Relaxed surfaces of Zr (Fm-3m)

Miller indices refer to the conventional cell with roughly a = 4.5 Å. A slab's termination, or an adsorbate's site, needn't be the most stable one. Unless it was free, the lattice is the bulk crystal's, which may come from another functional.

A (111) slab (Zr6), relaxed in r2SCAN:
6
Lattice="3.2071 0 0 -1.6036 2.7775 0 0 0 28.0931" pbc="T T F"
Zr 0 0 7.615
Zr 0 1.852 10.092
Zr 1.604 0.926 12.739
Zr 0 0 15.354
Zr 0 1.852 18.001
Zr 1.604 0.926 20.478
